Relaxed structures from a DFT study of these cases:
- SiH2I2 adsorbed on a full inhibitor layer of (dimethylamino)trimethylsilane (bound by SiMe3(NMe2) + H* → SiC3H9* + C2H7N; 0.7 per nm²) on methylated amorphous SiO2 (a model of SiOCH), with 2.8 Si-CH3 and 1.4 OH per nm²
- the reaction O-H* + SiH2I2 → O-SiH2I* + HI at a full inhibitor layer of (dimethylamino)trimethylsilane (bound by SiMe3(NMe2) + H* → SiC3H9* + C2H7N; 0.7 per nm²) on methylated amorphous SiO2 (a model of SiOCH), with 2.8 Si-CH3 and 1.4 OH per nm²
- the reaction O-[C3H9Si]* + SiH2I2 → O-SiH2I* + [C3H9Si]I at a full inhibitor layer of (dimethylamino)trimethylsilane (bound by SiMe3(NMe2) + H* → SiC3H9* + C2H7N; 0.7 per nm²) on methylated amorphous SiO2 (a model of SiOCH), with 2.8 Si-CH3 and 1.4 OH per nm²

They can include metastable forms and reference structures, such as a clean host or a free molecule. Learned potentials proposed many of the starting structures, and made any amorphous part.

A slab (C7H30I2O56Si31), relaxed in r2SCAN+rVV10 with the first 34 atoms held:
126
Lattice="12.0481 0 0 -0.1842 12.0409 0 0 0 27.5" pbc="T T F"
H 6.495 8.504 6
H 1.397 2.37 6.221
H 5.891 4.253 6.189
H 11.44 11.547 6.235
O 0.269 11.591 6.618
O 0.771 2.226 6.933
O 8.161 3.645 7.092
H 10.633 4.226 7.212
Si 6.606 3.958 7.436
Si 6.571 8.685 7.449
Si 0.771 0.764 7.654
O 7.192 10.182 7.743
H 2.94 4.14 7.884
Si 9.444 3.98 8.027
O 5.941 2.668 8.148
O 7.549 7.546 8.092
O 5.076 8.57 8.086
O 2.237 0.405 8.21
O 6.488 5.182 8.481
O 9.145 0.083 8.704
O 11.695 0.874 8.784
O 9.067 5.368 8.81
O 3.884 10.753 8.875
O 9.703 2.679 8.951
Si 7.654 6.183 8.968
Si 7.948 10.878 9
Si 3.326 0.06 9.347
Si 10.2 1.178 9.301
Si 4.285 9.267 9.312
O 8.806 9.659 9.647
O 2.968 8.441 9.835
O 6.863 11.426 10.101
O 5.329 9.28 10.562
O 2.308 11.819 10.685
Si 3.019 4.297 9.33
O 3.007 5.891 9.473
O 4.472 1.165 9.665
Si 5.369 2.515 9.67
O 4.388 3.748 9.991
O 1.809 3.584 10.144
O 7.296 6.465 10.513
Si 2.844 7.024 10.584
O 6.543 2.63 10.806
O 10.333 1.092 10.904
Si 9.201 9.478 11.213
O 1.408 6.779 11.302
O 11.735 3.27 11.542
O 10.683 10.012 11.484
O 4.131 7.036 11.586
Si 1.306 3.313 11.662
O 9.01 7.964 11.716
Si 7.098 11.472 11.713
Si 10.479 2.337 11.931
O 9.052 3.158 11.877
Si 7.662 7.094 11.948
Si 4.964 8.405 11.918
Si 7.587 2.418 12.034
Si 2 0.287 12.131
O 7.942 0.852 12.055
O 8.178 10.353 12.096
O 1.961 1.922 12.219
O 0.316 11.813 12.336
O 6.403 7.974 12.517
O 1.723 4.562 12.638
O 5.867 11.28 12.742
Si 1.189 6.109 12.774
Si 11.427 10.594 12.794
O 3.975 9.261 12.864
O 7.975 5.964 13.033
O 0.254 9.344 13.322
O 2.733 11.626 13.27
O 10.791 1.819 13.417
O 11.748 6.071 13.416
O 7.074 2.765 13.533
O 1.955 7.191 13.731
H 9.235 3.934 13.753
O 10.39 11.241 13.876
Si 3.356 10.285 13.959
Si 1.144 8.474 14.362
Si 5.972 11.252 14.407
Si 10.332 0.704 14.496
H 3.934 1.977 14.489
O 9.184 4.33 14.633
Si 8.514 5.823 14.565
H 7.079 9.12 14.637
O 8.783 1.021 14.813
H 8.28 10.398 14.773
O 6.245 0.731 14.934
Si 7.391 1.876 14.902
O 9.722 6.884 14.874
O 2.27 9.506 14.886
O 4.534 10.729 14.944
Si 11.293 6.477 14.966
C 7.265 10.116 15.041
H 1.655 2.158 15.407
O 0.101 7.821 15.413
H 6.272 5.565 15.499
Si 3.098 2.388 15.628
H 11.642 4.157 15.713
O 11.218 0.865 15.816
C 7.166 6.127 15.767
H 6.911 7.189 15.764
I 3.451 4.783 15.973
H 7.179 10.068 16.13
C 11.62 5.138 16.19
C 7.265 2.81 16.474
H 6.414 3.492 16.47
H 8.169 3.374 16.69
H 0.517 5.302 16.707
H 7.453 5.858 16.784
H 10.824 5.115 16.938
H 11.836 10.073 16.999
H 1.173 11.169 16.958
H 7.091 2.086 17.273
H 9.071 10.987 17.339
Si 11.291 0.352 17.395
C 0.233 10.955 17.47
I 3.775 1.146 17.617
H 8.856 0.596 17.829
C 9.41 11.84 17.932
H 0.744 2.217 18.046
H 11.096 2.619 18.328
C 11.838 1.819 18.396
H 0.475 10.69 18.502
H 9.422 11.528 18.979
H 11.957 1.56 19.45

A slab (C7H30I2O56Si31), relaxed in r2SCAN+rVV10 with the first 34 atoms held:
126
Lattice="12.0481 0 0 -0.1842 12.0409 0 0 0 27.5" pbc="T T F"
H 6.495 8.504 6
H 1.397 2.37 6.221
H 5.891 4.253 6.189
H 11.44 11.547 6.235
O 0.269 11.591 6.618
O 0.771 2.226 6.933
O 8.161 3.645 7.092
H 10.633 4.226 7.212
Si 6.606 3.958 7.436
Si 6.571 8.685 7.449
Si 0.771 0.764 7.654
O 7.192 10.182 7.743
H 2.94 4.14 7.884
Si 9.444 3.98 8.027
O 5.941 2.668 8.148
O 7.549 7.546 8.092
O 5.076 8.57 8.086
O 2.237 0.405 8.21
O 6.488 5.182 8.481
O 9.145 0.083 8.704
O 11.695 0.874 8.784
O 9.067 5.368 8.81
O 3.884 10.753 8.875
O 9.703 2.679 8.951
Si 7.654 6.183 8.968
Si 7.948 10.878 9
Si 3.326 0.06 9.347
Si 10.2 1.178 9.301
Si 4.285 9.267 9.312
O 8.806 9.659 9.647
O 2.968 8.441 9.835
O 6.863 11.426 10.101
O 5.329 9.28 10.562
O 2.308 11.819 10.685
Si 3.013 4.297 9.331
O 3.005 5.892 9.47
O 4.472 1.165 9.663
Si 5.367 2.516 9.67
O 4.383 3.746 9.989
O 1.802 3.597 10.154
O 7.304 6.468 10.514
Si 2.85 7.024 10.581
O 6.538 2.634 10.808
O 10.325 1.085 10.904
Si 9.198 9.485 11.215
O 1.409 6.797 11.296
O 11.73 3.252 11.548
O 10.671 10.042 11.489
O 4.138 7.029 11.58
Si 1.3 3.313 11.67
O 9.02 7.969 11.72
Si 7.087 11.469 11.716
Si 10.469 2.325 11.936
O 9.044 3.152 11.878
Si 4.973 8.397 11.916
Si 7.577 2.414 12.038
Si 7.676 7.091 11.95
Si 2.005 0.297 12.128
O 7.93 0.848 12.053
O 8.168 10.35 12.099
O 1.978 1.93 12.218
O 0.312 11.847 12.332
O 6.411 7.964 12.519
O 1.684 4.574 12.648
O 5.859 11.272 12.748
Si 1.154 6.119 12.754
Si 11.433 10.62 12.789
O 3.978 9.239 12.87
O 7.999 5.956 13.026
O 2.735 11.605 13.25
O 0.293 9.369 13.266
O 10.765 1.811 13.424
O 11.692 6.131 13.351
O 7.066 2.757 13.538
H 9.221 3.888 13.727
O 1.925 7.165 13.751
O 10.426 11.243 13.912
Si 3.357 10.276 13.951
Si 1.127 8.484 14.332
Si 5.959 11.253 14.416
Si 10.318 0.705 14.523
O 9.178 4.277 14.612
Si 8.497 5.763 14.566
H 8.265 10.359 14.7
O 8.755 0.986 14.803
H 7.021 9.113 14.751
O 6.207 0.735 14.936
Si 7.374 1.86 14.906
Si 11.286 6.494 14.927
O 9.696 6.814 14.943
O 2.266 9.493 14.879
O 4.524 10.713 14.951
C 7.264 10.133 15.057
H 2.165 0.841 15.197
H 6.231 5.437 15.417
O 0.04 7.875 15.363
H 4.152 7.29 15.597
H 1.732 2.487 15.664
C 7.094 6.033 15.717
H 6.809 7.087 15.683
H 11.378 4.197 15.791
O 11.136 0.915 15.871
C 1.885 1.472 16.042
H 0.861 5.057 16.05
C 11.82 5.154 16.066
H 7.256 10.171 16.149
C 7.267 2.765 16.496
H 6.386 3.406 16.538
H 0.418 10.442 16.598
H 2.744 1.497 16.719
H 8.152 3.36 16.705
H 7.342 5.792 16.751
Si 0.368 0.844 16.915
Si 3.635 7.216 16.975
H 11.531 5.392 17.093
H 2.235 7.662 17.098
H 7.158 2.009 17.278
C 0.377 11.116 17.456
I 3.687 4.869 17.672
H 1.297 10.971 18.028
H 11.906 2.981 18.052
H 11.585 10.802 18.08
C 12.003 1.939 18.362
I 5.017 8.627 18.401
H 11.064 1.636 18.831
H 0.738 1.89 19.123

A slab (C7H28O56Si30), relaxed in r2SCAN+rVV10 with the first 34 atoms held:
121
Lattice="12.0481 0 0 -0.1842 12.0409 0 0 0 27.5" pbc="T T F"
H 6.495 8.504 6
H 1.397 2.37 6.221
H 5.891 4.253 6.189
H 11.44 11.547 6.235
O 0.269 11.591 6.618
O 0.771 2.226 6.933
O 8.161 3.645 7.092
H 10.633 4.226 7.212
Si 6.606 3.958 7.436
Si 6.571 8.685 7.449
Si 0.771 0.764 7.654
O 7.192 10.182 7.743
H 2.94 4.14 7.884
Si 9.444 3.98 8.027
O 5.941 2.668 8.148
O 7.549 7.546 8.092
O 5.076 8.57 8.086
O 2.237 0.405 8.21
O 6.488 5.182 8.481
O 9.145 0.083 8.704
O 11.695 0.874 8.784
O 9.067 5.368 8.81
O 3.884 10.753 8.875
O 9.703 2.679 8.951
Si 7.654 6.183 8.968
Si 7.948 10.878 9
Si 3.326 0.06 9.347
Si 10.2 1.178 9.301
Si 4.285 9.267 9.312
O 8.806 9.659 9.647
O 2.968 8.441 9.835
O 6.863 11.426 10.101
O 5.329 9.28 10.562
O 2.308 11.819 10.685
Si 3.017 4.298 9.33
O 3.013 5.893 9.468
O 4.473 1.164 9.662
Si 5.367 2.514 9.669
O 4.385 3.745 9.99
O 1.804 3.598 10.15
O 7.307 6.461 10.517
Si 2.848 7.023 10.579
O 6.536 2.624 10.809
O 10.325 1.089 10.903
Si 9.201 9.482 11.213
O 1.405 6.792 11.287
O 11.726 3.265 11.536
O 10.679 10.029 11.48
O 4.133 7.032 11.583
Si 1.297 3.316 11.665
O 9.02 7.968 11.719
Si 7.093 11.467 11.715
Si 10.467 2.337 11.925
O 9.039 3.157 11.87
Si 4.969 8.4 11.917
Si 7.579 2.411 12.036
Si 7.676 7.091 11.952
Si 2.004 0.294 12.132
O 7.937 0.846 12.063
O 8.172 10.348 12.097
O 1.963 1.929 12.213
O 0.315 11.83 12.335
O 6.408 7.962 12.516
O 1.684 4.575 12.642
Si 1.155 6.122 12.75
O 5.862 11.272 12.743
Si 11.428 10.608 12.788
O 3.979 9.25 12.867
O 8.007 5.966 13.038
O 0.261 9.355 13.299
O 2.736 11.617 13.26
O 10.765 1.825 13.414
O 11.696 6.127 13.357
O 7.071 2.756 13.538
O 1.928 7.171 13.738
H 9.209 3.887 13.758
O 10.393 11.245 13.879
Si 3.353 10.281 13.955
Si 1.133 8.477 14.348
Si 5.961 11.248 14.409
Si 10.328 0.708 14.498
O 9.155 4.278 14.64
Si 8.5 5.776 14.581
H 7.083 9.121 14.65
O 8.778 1.015 14.838
H 8.275 10.408 14.764
O 6.228 0.726 14.937
Si 7.38 1.864 14.908
Si 11.305 6.475 14.939
O 2.266 9.496 14.877
O 4.527 10.717 14.95
O 9.715 6.804 14.966
C 7.265 10.122 15.044
H 6.22 5.501 15.429
O 0.066 7.847 15.391
C 7.098 6.074 15.729
H 6.832 7.133 15.701
O 11.237 0.886 15.8
H 11.43 4.156 15.751
H 0.887 5.047 16.047
C 11.844 5.116 16.055
H 7.192 10.082 16.134
C 7.227 2.779 16.491
H 6.346 3.42 16.496
H 8.104 3.378 16.721
H 7.347 5.822 16.76
H 0.213 10.241 16.915
H 1.446 11.502 16.959
H 11.538 5.318 17.084
H 7.09 2.033 17.277
Si 11.422 0.4 17.372
H 9.349 10.846 17.373
C 0.526 11.152 17.43
H 8.992 0.412 17.87
H 0.745 2.372 17.946
C 9.62 11.728 17.961
C 11.886 1.914 18.347
H 11.092 2.663 18.309
H 0.763 10.878 18.461
H 9.68 11.42 19.008
H 0.02 1.67 19.396

A slab (C7H30I2O56Si31), relaxed in r2SCAN+rVV10 with the first 34 atoms held:
126
Lattice="12.0481 0 0 -0.1842 12.0409 0 0 0 27.5" pbc="T T F"
H 6.495 8.504 6
H 1.397 2.37 6.221
H 5.891 4.253 6.189
H 11.44 11.547 6.235
O 0.269 11.591 6.618
O 0.771 2.226 6.933
O 8.161 3.645 7.092
H 10.633 4.226 7.212
Si 6.606 3.958 7.436
Si 6.571 8.685 7.449
Si 0.771 0.764 7.654
O 7.192 10.182 7.743
H 2.94 4.14 7.884
Si 9.444 3.98 8.027
O 5.941 2.668 8.148
O 7.549 7.546 8.092
O 5.076 8.57 8.086
O 2.237 0.405 8.21
O 6.488 5.182 8.481
O 9.145 0.083 8.704
O 11.695 0.874 8.784
O 9.067 5.368 8.81
O 3.884 10.753 8.875
O 9.703 2.679 8.951
Si 7.654 6.183 8.968
Si 7.948 10.878 9
Si 3.326 0.06 9.347
Si 10.2 1.178 9.301
Si 4.285 9.267 9.312
O 8.806 9.659 9.647
O 2.968 8.441 9.835
O 6.863 11.426 10.101
O 5.329 9.28 10.562
O 2.308 11.819 10.685
Si 3.024 4.279 9.321
O 3.037 5.876 9.463
O 4.473 1.161 9.662
Si 5.367 2.512 9.663
O 4.387 3.742 9.995
O 1.814 3.531 10.099
O 7.317 6.368 10.548
Si 2.845 7.017 10.554
O 6.547 2.647 10.77
O 10.354 1.095 10.903
O 1.374 6.778 11.2
Si 9.178 9.485 11.213
O 11.756 3.268 11.527
O 10.654 9.998 11.549
Si 1.323 3.278 11.624
O 4.109 7.043 11.595
O 9.002 7.949 11.624
O 9.068 3.203 11.716
Si 7.09 11.51 11.729
Si 10.465 2.377 11.898
Si 4.982 8.399 11.925
O 7.95 0.893 12.014
Si 7.631 2.473 11.962
Si 7.698 7.05 11.958
Si 1.966 0.26 12.123
O 8.141 10.35 12.1
O 1.954 1.894 12.216
O 0.278 11.801 12.329
O 1.775 4.563 12.536
O 6.415 7.919 12.499
Si 1.169 6.077 12.651
Si 11.386 10.611 12.85
O 5.89 11.363 12.816
O 4.058 9.246 12.939
O 8.123 6.089 13.188
O 2.654 11.523 13.236
O 11.73 5.968 13.284
O 10.708 1.885 13.408
O 7.152 2.889 13.447
H 4.445 5.583 13.438
O 0.172 9.359 13.458
O 1.91 7.164 13.621
H 10.125 8.387 13.934
O 10.368 11.305 13.916
H 8.511 9.075 14.02
Si 3.319 10.246 13.986
Si 1.095 8.378 14.37
Si 10.24 0.772 14.487
C 9.202 8.404 14.512
Si 5.844 11.477 14.484
Si 8.643 6.667 14.639
O 8.664 1.014 14.729
Si 7.366 2.012 14.823
I 4.362 4.765 14.833
O 6.091 1.001 14.908
Si 11.535 6.055 14.934
O 2.262 9.385 14.89
O 4.408 10.886 14.967
O 9.946 5.855 15.189
H 1.946 0.573 15.288
H 6.834 9.417 15.307
H 8.086 10.676 15.262
O 0.09 7.555 15.363
C 7.039 10.478 15.449
H 9.439 8.798 15.502
H -0.053 3.749 15.553
H 1.435 4.715 15.608
O 7.435 6.428 15.695
C 0.367 4.72 15.83
O 11.024 1.013 15.857
H 11.654 10.202 16.136
H 8.401 3.747 16.187
C 1.786 0.942 16.303
H 1.906 2.028 16.276
C 7.551 3.071 16.305
H 6.666 3.673 16.499
H 6.825 10.71 16.497
H 5.57 7.82 16.739
Si 0.105 0.476 16.945
H 2.587 0.53 16.923
H 0.244 4.851 16.907
Si 6.653 6.863 17.041
C 11.765 10.673 17.115
H 7.742 2.436 17.173
H 0.574 10.21 17.611
H 10.869 10.425 17.691
H 6.158 5.672 17.754
H 11.883 2.423 18.443
C 11.797 1.339 18.552
I 8.214 7.996 18.57
H 10.787 1.116 18.904
H 0.449 1.026 19.33

A slab (C7H29IO56Si31), relaxed in r2SCAN+rVV10 with the first 34 atoms held:
124
Lattice="12.0481 0 0 -0.1842 12.0409 0 0 0 27.5" pbc="T T F"
H 6.495 8.504 6
H 1.397 2.37 6.221
H 5.891 4.253 6.189
H 11.44 11.547 6.235
O 0.269 11.591 6.618
O 0.771 2.226 6.933
O 8.161 3.645 7.092
H 10.633 4.226 7.212
Si 6.606 3.958 7.436
Si 6.571 8.685 7.449
Si 0.771 0.764 7.654
O 7.192 10.182 7.743
H 2.94 4.14 7.884
Si 9.444 3.98 8.027
O 5.941 2.668 8.148
O 7.549 7.546 8.092
O 5.076 8.57 8.086
O 2.237 0.405 8.21
O 6.488 5.182 8.481
O 9.145 0.083 8.704
O 11.695 0.874 8.784
O 9.067 5.368 8.81
O 3.884 10.753 8.875
O 9.703 2.679 8.951
Si 7.654 6.183 8.968
Si 7.948 10.878 9
Si 3.326 0.06 9.347
Si 10.2 1.178 9.301
Si 4.285 9.267 9.312
O 8.806 9.659 9.647
O 2.968 8.441 9.835
O 6.863 11.426 10.101
O 5.329 9.28 10.562
O 2.308 11.819 10.685
Si 3.02 4.286 9.323
O 3.028 5.883 9.457
O 4.472 1.163 9.664
Si 5.363 2.516 9.66
O 4.384 3.745 9.99
O 1.814 3.548 10.119
O 7.321 6.383 10.542
Si 2.856 7.016 10.56
O 6.549 2.655 10.759
O 10.35 1.097 10.905
O 1.397 6.769 11.233
Si 9.196 9.495 11.209
O 11.762 3.266 11.542
O 10.671 10.013 11.541
Si 1.33 3.281 11.644
O 4.128 7.037 11.582
O 9.02 7.961 11.628
O 9.065 3.201 11.723
Si 7.093 11.504 11.73
Si 10.464 2.378 11.903
Si 7.712 7.062 11.945
Si 4.985 8.392 11.922
O 7.921 0.899 12.029
Si 7.62 2.483 11.96
Si 1.978 0.258 12.129
O 8.167 10.366 12.097
O 1.965 1.891 12.221
O 0.291 11.803 12.358
O 6.428 7.926 12.498
O 1.784 4.549 12.582
Si 1.185 6.069 12.682
O 5.906 11.31 12.824
O 4.045 9.233 12.928
Si 11.383 10.617 12.858
O 8.144 6.08 13.153
O 2.68 11.526 13.236
O 11.733 5.968 13.297
O 10.704 1.885 13.414
O 7.124 2.917 13.437
O 0.15 9.352 13.47
O 1.912 7.152 13.668
O 10.35 11.313 13.913
H 10.062 8.434 14.01
Si 3.322 10.235 13.983
H 8.417 9.053 14.065
Si 1.082 8.379 14.384
Si 10.219 0.78 14.491
H 5.282 5.384 14.48
Si 5.85 11.46 14.487
Si 8.611 6.641 14.632
C 9.122 8.396 14.559
O 8.646 1.052 14.733
Si 7.324 2.023 14.805
O 6.059 0.999 14.85
Si 11.517 6.062 14.943
O 2.249 9.394 14.888
O 4.425 10.845 14.969
H 5.244 7.752 15.114
O 9.923 5.858 15.201
H 1.891 0.55 15.267
H 8.106 10.71 15.281
O 0.061 7.565 15.373
H -0.002 3.759 15.545
Si 5.723 6.398 15.459
H 6.842 9.49 15.548
C 7.063 10.556 15.527
H 1.447 4.78 15.645
O 7.346 6.381 15.632
H 9.316 8.773 15.564
C 0.373 4.742 15.842
O 10.996 1.006 15.868
H 11.599 10.181 16.15
H 8.206 3.814 16.228
C 1.763 0.888 16.297
H 1.923 1.969 16.307
C 7.404 3.077 16.295
H 6.466 3.604 16.47
H 6.89 10.942 16.537
H 2.558 0.427 16.888
Si 0.077 0.455 16.949
H 0.229 4.852 16.919
C 11.711 10.656 17.127
H 7.597 2.447 17.167
I 4.663 5.875 17.604
H 0.51 10.184 17.63
H 10.81 10.425 17.7
H 11.896 2.409 18.443
C 11.793 1.327 18.557
H 10.783 1.122 18.917
H 0.447 1.006 19.33

A slab (C7H28O56Si30), relaxed in r2SCAN+rVV10 with the first 34 atoms held:
121
Lattice="12.0481 0 0 -0.1842 12.0409 0 0 0 27.5" pbc="T T F"
H 6.495 8.504 6
H 1.397 2.37 6.221
H 5.891 4.253 6.189
H 11.44 11.547 6.235
O 0.269 11.591 6.618
O 0.771 2.226 6.933
O 8.161 3.645 7.092
H 10.633 4.226 7.212
Si 6.606 3.958 7.436
Si 6.571 8.685 7.449
Si 0.771 0.764 7.654
O 7.192 10.182 7.743
H 2.94 4.14 7.884
Si 9.444 3.98 8.027
O 5.941 2.668 8.148
O 7.549 7.546 8.092
O 5.076 8.57 8.086
O 2.237 0.405 8.21
O 6.488 5.182 8.481
O 9.145 0.083 8.704
O 11.695 0.874 8.784
O 9.067 5.368 8.81
O 3.884 10.753 8.875
O 9.703 2.679 8.951
Si 7.654 6.183 8.968
Si 7.948 10.878 9
Si 3.326 0.06 9.347
Si 10.2 1.178 9.301
Si 4.285 9.267 9.312
O 8.806 9.659 9.647
O 2.968 8.441 9.835
O 6.863 11.426 10.101
O 5.329 9.28 10.562
O 2.308 11.819 10.685
Si 3.016 4.299 9.331
O 3.015 5.894 9.468
O 4.473 1.164 9.664
Si 5.368 2.514 9.671
O 4.384 3.744 9.991
O 1.802 3.607 10.156
O 7.303 6.467 10.514
Si 2.85 7.024 10.581
O 6.539 2.63 10.81
O 10.325 1.085 10.904
Si 9.203 9.482 11.212
O 1.41 6.789 11.292
O 11.729 3.255 11.548
O 10.682 10.03 11.47
O 4.136 7.033 11.584
Si 1.299 3.317 11.67
O 9.02 7.968 11.72
Si 7.093 11.466 11.715
Si 10.472 2.324 11.938
O 9.046 3.15 11.883
Si 7.674 7.093 11.949
Si 4.97 8.401 11.917
Si 7.58 2.412 12.039
Si 2.006 0.298 12.13
O 7.933 0.847 12.058
O 8.177 10.351 12.097
O 1.974 1.932 12.213
O 0.315 11.841 12.333
O 6.41 7.967 12.517
O 1.678 4.574 12.655
O 5.865 11.268 12.747
Si 1.154 6.123 12.757
Si 11.435 10.608 12.775
O 3.978 9.25 12.866
O 7.996 5.959 13.026
O 0.289 9.361 13.264
O 2.737 11.619 13.259
O 10.776 1.807 13.426
O 11.692 6.136 13.357
O 7.073 2.756 13.542
H 9.216 3.892 13.738
O 1.927 7.17 13.748
O 10.402 11.23 13.874
Si 3.357 10.282 13.952
Si 1.133 8.486 14.336
Si 5.964 11.248 14.413
Si 10.325 0.684 14.508
O 9.182 4.289 14.619
Si 8.496 5.774 14.567
H 7.067 9.116 14.682
H 8.274 10.391 14.748
O 8.772 0.994 14.813
O 6.222 0.728 14.938
Si 7.384 1.856 14.907
Si 11.285 6.51 14.929
O 9.693 6.827 14.944
O 2.265 9.502 14.875
O 4.527 10.719 14.95
C 7.266 10.123 15.051
H 1.354 2.7 15.249
H 2.303 1.213 15.266
H 6.242 5.413 15.439
O 0.046 7.882 15.37
C 7.09 6.039 15.717
H 6.771 7.082 15.659
O 11.166 0.823 15.849
H 11.375 4.219 15.799
C 1.755 1.918 15.896
H 0.85 5.087 16.083
C 11.809 5.177 16.081
H 7.216 10.104 16.143
C 7.267 2.758 16.499
H 2.483 2.383 16.567
H 6.337 3.321 16.573
H 8.107 3.423 16.676
H 1.159 10.819 16.676
H 7.355 5.831 16.754
Si 0.405 1.064 16.856
H 11.499 5.416 17.101
H 7.253 1.997 17.284
C 0.789 11.452 17.484
H 11.406 3.041 17.931
H -0.023 10.921 17.985
H 1.604 11.571 18.202
C 11.838 2.101 18.275
H 11.07 1.563 18.836
H 0.601 2.339 18.967

A slab (C7H30I2O56Si31), relaxed in r2SCAN+rVV10 with the first 34 atoms held:
126
Lattice="12.0481 0 0 -0.1842 12.0409 0 0 0 27.5" pbc="T T F"
H 6.495 8.504 6
H 1.397 2.37 6.221
H 5.891 4.253 6.189
H 11.44 11.547 6.235
O 0.269 11.591 6.618
O 0.771 2.226 6.933
O 8.161 3.645 7.092
H 10.633 4.226 7.212
Si 6.606 3.958 7.436
Si 6.571 8.685 7.449
Si 0.771 0.764 7.654
O 7.192 10.182 7.743
H 2.94 4.14 7.884
Si 9.444 3.98 8.027
O 5.941 2.668 8.148
O 7.549 7.546 8.092
O 5.076 8.57 8.086
O 2.237 0.405 8.21
O 6.488 5.182 8.481
O 9.145 0.083 8.704
O 11.695 0.874 8.784
O 9.067 5.368 8.81
O 3.884 10.753 8.875
O 9.703 2.679 8.951
Si 7.654 6.183 8.968
Si 7.948 10.878 9
Si 3.326 0.06 9.347
Si 10.2 1.178 9.301
Si 4.285 9.267 9.312
O 8.806 9.659 9.647
O 2.968 8.441 9.835
O 6.863 11.426 10.101
O 5.329 9.28 10.562
O 2.308 11.819 10.685
Si 3.015 4.297 9.331
O 3.014 5.891 9.465
O 4.474 1.163 9.663
Si 5.366 2.515 9.666
O 4.383 3.744 9.991
O 1.803 3.593 10.152
O 7.302 6.467 10.515
Si 2.852 7.022 10.577
O 6.548 2.639 10.791
O 10.33 1.089 10.906
Si 9.203 9.481 11.213
O 1.409 6.785 11.282
O 10.684 10.022 11.479
O 11.736 3.255 11.557
O 4.137 7.03 11.58
Si 1.309 3.309 11.671
O 9.014 7.969 11.722
Si 7.093 11.468 11.714
Si 10.478 2.326 11.94
O 9.05 3.15 11.892
Si 4.964 8.403 11.918
O 7.934 0.853 12.042
Si 7.578 2.416 12.023
Si 7.667 7.096 11.951
Si 2.01 0.287 12.137
O 8.182 10.358 12.097
O 1.973 1.923 12.221
O 0.319 11.825 12.334
O 6.405 7.971 12.519
O 1.698 4.569 12.645
Si 1.161 6.114 12.745
O 5.867 11.274 12.746
Si 11.44 10.596 12.784
O 3.964 9.249 12.859
O 7.988 5.963 13.031
O 11.695 6.113 13.334
O 0.27 9.344 13.294
O 2.738 11.612 13.267
O 10.782 1.808 13.435
O 7.037 2.762 13.512
H 9.202 3.897 13.707
O 1.931 7.16 13.735
O 10.403 11.235 13.877
Si 3.349 10.272 13.964
Si 1.134 8.464 14.35
Si 5.957 11.251 14.413
Si 10.277 0.683 14.477
O 9.157 4.268 14.6
Si 8.493 5.764 14.568
H 8.276 10.37 14.718
O 8.72 0.985 14.754
H 7.034 9.128 14.757
O 6.179 0.742 14.928
Si 7.343 1.866 14.876
Si 11.296 6.459 14.914
O 9.708 6.793 14.945
O 2.265 9.479 14.883
O 4.537 10.689 14.945
C 7.271 10.148 15.064
H 2.46 2.747 15.378
H 6.225 5.46 15.435
O 0.062 7.819 15.374
H 4.157 2.289 15.506
H 11.428 4.131 15.705
C 7.099 6.042 15.731
H 6.823 7.098 15.71
O 11.066 0.85 15.884
C 3.364 2.873 15.978
H 3.641 3.932 15.95
H 0.873 5.035 16.032
C 11.829 5.093 16.025
H 7.258 10.185 16.157
C 7.266 2.777 16.465
H 6.373 3.397 16.532
H 8.144 3.39 16.645
H 7.359 5.79 16.759
H 11.507 5.283 17.051
H 7.201 2.021 17.25
Si 10.674 0.423 17.415
I 2.368 11.931 17.63
H 9.287 0.847 17.707
Si 3.062 2.313 17.729
I 10.545 10.038 17.653
H 0.717 3.11 17.855
H 11.631 1.029 18.35
H 5.361 1.85 18.547
C 1.603 3.189 18.484
H 1.838 4.25 18.607
C 4.543 2.506 18.844
H 4.906 3.538 18.828
H 1.366 2.779 19.467
H 4.27 2.258 19.871
